Relaxed crystal structures

Ni2CuSi2 (R-3m), relaxed in r2SCAN:
{"group": "R-3m", "cell": {"a": 3.923, "c": 12.596}, "sites": [["Ni", "6c", 0, 0, 0.2159], ["Cu", "3a", 0, 0, 0], ["Si", "6c", 0, 0, 0.4034]]}

Ni2CuSi2 (Cmcm), relaxed in r2SCAN:
{"group": "Cmcm", "cell": {"a": 12.189, "b": 10.669, "c": 7.076}, "sites": [["Ni", "4a", 0, 0, 0], ["Ni", "4c", 0, 0.3804, 0.25], ["Ni", "8f", 0, 0.234, 0.561], ["Ni", "8g", 0.1807, 0.5025, 0.25], ["Ni", "8g", 0.1998, 0.7561, 0.25], ["Cu", "16h", 0.1724, 0.1185, 0.0626], ["Si", "4c", 0, 0.1543, 0.25], ["Si", "4c", 0, 0.593, 0.25], ["Si", "8g", 0.1077, 0.9363, 0.25], ["Si", "16h", 0.1453, 0.3536, 0.0284]]}

Ni2CuSi2 (Cmcm), relaxed in r2SCAN:
{"group": "Cmcm", "cell": {"a": 12.033, "b": 11.033, "c": 6.979}, "sites": [["Ni", "4a", 0, 0, 0], ["Ni", "4c", 0, 0.3916, 0.25], ["Ni", "8f", 0, 0.2295, 0.5582], ["Cu", "8g", 0.1803, 0.5082, 0.25], ["Cu", "8g", 0.19, 0.7467, 0.25], ["Ni", "16h", 0.1776, 0.1161, 0.0514], ["Si", "4c", 0, 0.1513, 0.25], ["Si", "4c", 0, 0.6026, 0.25], ["Si", "8g", 0.1162, 0.9468, 0.25], ["Si", "16h", 0.1495, 0.3308, 0.058]]}

Ni2CuSi2 (P21/m), relaxed in r2SCAN:
{"group": "P2_1/m", "cell": {"a": 5.059, "b": 3.395, "c": 27.883, "beta": 88.92}, "sites": [["Si", "2e", 0.1765, 0.25, 0.0172], ["Ni", "2e", 0.4878, 0.75, 0.0375], ["Ni", "2e", 0.9854, 0.75, 0.0617], ["Si", "2e", 0.6699, 0.25, 0.0822], ["Si", "2e", 0.3094, 0.75, 0.1166], ["Ni", "2e", -0.0058, 0.25, 0.1369], ["Ni", "2e", 0.4917, 0.25, 0.1609], ["Si", "2e", 0.8027, 0.75, 0.1816], ["Si", "2e", 0.157, 0.25, 0.216], ["Ni", "2e", 0.467, 0.75, 0.2359], ["Ni", "2e", 0.9651, 0.75, 0.2603], ["Si", "2e", 0.651, 0.25, 0.2805], ["Si", "2e", 0.2829, 0.75, 0.317], ["Ni", "2e", -0.0274, 0.25, 0.3361], ["Ni", "2e", 0.4781, 0.25, 0.3563], ["Si", "2e", 0.7847, 0.75, 0.3834], ["Cu", "2e", 0.124, 0.25, 0.4227], ["Cu", "2e", 0.6304, 0.25, 0.4365], ["Cu", "2e", 0.3675, 0.75, 0.4738], ["Cu", "2e", 0.8795, 0.75, 0.4784]]}

Ni2CuSi2 (C2/m), relaxed in r2SCAN:
{"group": "C2/m", "cell": {"a": 110.107, "b": 3.35, "c": 5.116, "beta": 90}, "sites": [["Si", "4i", 0.2542, 0, 0.1788], ["Ni", "4i", 0.7595, 0, 0.4923], ["Ni", "4i", 0.7657, 0, 0.9923], ["Si", "4i", 0.271, 0, 0.6787], ["Si", "4i", 0.7795, 0, 0.3211], ["Ni", "4i", 0.2848, 0, 0.0075], ["Ni", "4i", 0.291, 0, 0.5075], ["Si", "4i", 0.7963, 0, 0.821], ["Si", "4i", 0.3047, 0, 0.1785], ["Ni", "4i", 0.81, 0, 0.4921], ["Ni", "4i", 0.8162, 0, 0.9921], ["Si", "4i", 0.3215, 0, 0.6785], ["Si", "4i", 0.83, 0, 0.3209], ["Ni", "4i", 0.3353, 0, 0.0074], ["Ni", "4i", 0.3415, 0, 0.5073], ["Si", "4i", 0.8468, 0, 0.8208], ["Si", "4i", 0.3552, 0, 0.1787], ["Ni", "4i", 0.8605, 0, 0.492], ["Ni", "4i", 0.8667, 0, 0.992], ["Si", "4i", 0.3721, 0, 0.6783], ["Si", "4i", 0.8805, 0, 0.3204], ["Ni", "4i", 0.3858, 0, 0.0072], ["Ni", "4i", 0.392, 0, 0.5073], ["Si", "4i", 0.8973, 0, 0.8204], ["Si", "4i", 0.4058, 0, 0.1792], ["Ni", "4i", 0.9111, 0, 0.4931], ["Ni", "4i", 0.9172, 0, 0.9899], ["Si", "4i", 0.423, 0, 0.6857], ["Si", "4i", 0.9309, 0, 0.3128], ["Ni", "4i", 0.4376, 0, 0.0015], ["Ni", "4i", 0.4419, 0, 0.5123], ["Si", "4i", 0.951, 0, 0.7647], ["Cu", "4i", 0.9524, 0, 0.2398], ["Cu", "4i", 0.4636, 0, 0.9966], ["Cu", "4i", 0.4643, 0, 0.503], ["Cu", "4i", 0.9763, 0, 0.2481], ["Cu", "4i", 0.976, 0, 0.7556], ["Cu", "4i", 0.4881, 0, -0.0008], ["Cu", "4i", 0.4879, 0, 0.5022], ["Cu", "4i", 1, 0, 0.7489]]}

Ni2CuSi2 (P21/m), relaxed in r2SCAN:
{"group": "P2_1/m", "cell": {"a": 5.063, "b": 3.446, "c": 6.795, "beta": 101.81}, "sites": [["Si", "2e", 0.2081, 0.25, 0.0632], ["Ni", "2e", 0.5434, 0.75, 0.1762], ["Ni", "2e", 0.0568, 0.75, 0.2514], ["Si", "2e", 0.8213, 0.25, 0.3709], ["Cu", "2e", 0.352, 0.25, 0.4233]]}

Ni2CuSi2 (Pmc21), relaxed in r2SCAN:
{"group": "Pmc2_1", "cell": {"a": 3.387, "b": 54.513, "c": 5.089}, "sites": [["Ni", "2a", 0, 0.0062, 0.5079], ["Si", "2b", 0.5, 0.0167, 0.8215], ["Si", "2a", 0, 0.0341, 0.1783], ["Ni", "2b", 0.5, 0.0445, 0.4918], ["Ni", "2b", 0.5, 0.057, 0.9918], ["Si", "2a", 0, 0.0674, 0.6782], ["Si", "2b", 0.5, 0.0849, 0.3214], ["Ni", "2a", 0, 0.0953, 0.0078], ["Ni", "2a", 0, 0.1077, 0.5078], ["Si", "2b", 0.5, 0.1182, 0.8214], ["Si", "2a", 0, 0.1357, 0.1784], ["Ni", "2b", 0.5, 0.1461, 0.4918], ["Ni", "2b", 0.5, 0.1585, 0.9919], ["Si", "2a", 0, 0.169, 0.6784], ["Si", "2b", 0.5, 0.1865, 0.3214], ["Ni", "2a", 0, 0.1969, 0.008], ["Ni", "2a", 0, 0.2093, 0.508], ["Si", "2b", 0.5, 0.2198, 0.8216], ["Si", "2a", 0, 0.2373, 0.1788], ["Ni", "2b", 0.5, 0.2477, 0.4921], ["Ni", "2b", 0.5, 0.26, 0.992], ["Si", "2a", 0, 0.2706, 0.6793], ["Si", "2b", 0.5, 0.2881, 0.3208], ["Ni", "2a", 0, 0.2986, 0.0071], ["Ni", "2a", 0, 0.3107, 0.5092], ["Si", "2b", 0.5, 0.3221, 0.8151], ["Si", "2a", 0, 0.3388, 0.1879], ["Ni", "2b", 0.5, 0.3514, 0.4971], ["Ni", "2b", 0.5, 0.3602, 0.9897], ["Si", "2a", 0, 0.3767, 0.7311], ["Ni", "2a", 0, 0.3811, 0.2678], ["Cu", "2b", 0.5, 0.403, 0.509], ["Cu", "2b", 0.5, 0.4045, 0.0054], ["Si", "2a", 0, 0.4278, 0.2532], ["Cu", "2a", 0, 0.4276, 0.7462], ["Cu", "2b", 0.5, 0.4517, 0.4993], ["Cu", "2b", 0.5, 0.4513, 0.0009], ["Cu", "2a", 0, 0.4757, 0.251], ["Cu", "2a", 0, 0.4764, 0.7506], ["Cu", "2b", 0.5, 0.4997, 0.0008]]}

Ni2CuSi2 (P21/m), relaxed in r2SCAN:
{"group": "P2_1/m", "cell": {"a": 4.956, "b": 3.614, "c": 6.491, "beta": 97.58}, "sites": [["Si", "2e", 0.194, 0.25, 0.0754], ["Ni", "2e", 0.5161, 0.75, 0.1646], ["Ni", "2e", 0.0318, 0.75, 0.2619], ["Si", "2e", 0.7719, 0.25, 0.3294], ["Cu", "2e", 0.3183, 0.25, 0.4496]]}

Ni2CuSi2 (C2/c), relaxed in r2SCAN:
{"group": "C2/c", "cell": {"a": 9.618, "b": 7.566, "c": 6.548, "beta": 91.86}, "sites": [["Ni", "4e", 0, 0.1247, 0.25], ["Ni", "4e", 0, 0.6252, 0.25], ["Ni", "8f", 0.1518, 0.1384, 0.9319], ["Cu", "8f", 0.2499, 0.3555, 0.6898], ["Si", "8f", 0.0972, 0.3895, 0.0967], ["Si", "8f", 0.0978, 0.1242, 0.587]]}
